Relaxed surfaces of Si2Zr2AsTe (P4mm)

Miller indices refer to the conventional cell with roughly a = 3.6 Å, c = 8.9 Å. A slab's termination, or an adsorbate's site, needn't be the most stable one. Unless it was free, the lattice is the bulk crystal's, which may come from another functional.

A (001) slab (1 As, 2 Si, 1 Te and 2 Zr atoms), relaxed in r2SCAN with the first 2 atoms held:
6
Lattice="3.6851 0 0 0 3.6851 0 0 0 21.4927" pbc="T T F"
Te 0 0 6.139
Zr 1.843 1.843 7.529
Si 1.843 0 9.656
Si 0 1.843 9.656
Zr 0 0 11.853
As 1.843 1.843 12.678

A (001) slab with H added as an adsorbate (2 As, 1 H, 4 Si, 2 Te and 4 Zr atoms), relaxed in r2SCAN with the first 4 atoms held:
13
Lattice="3.6851 3.6851 0 -3.6851 3.6851 0 0 0 21.4927" pbc="T T F"
Te 0 0 6.139
Te 0 3.685 6.139
Zr -1.843 1.843 7.529
Zr 1.843 1.843 7.529
Si 0.012 1.843 9.662
Si -1.843 3.697 9.662
Si 1.843 3.673 9.662
Si -0.012 5.528 9.662
Zr 0 0 11.851
Zr 0 3.685 11.851
As -1.843 1.843 12.739
As 1.843 1.843 12.787
H 1.843 1.843 14.298
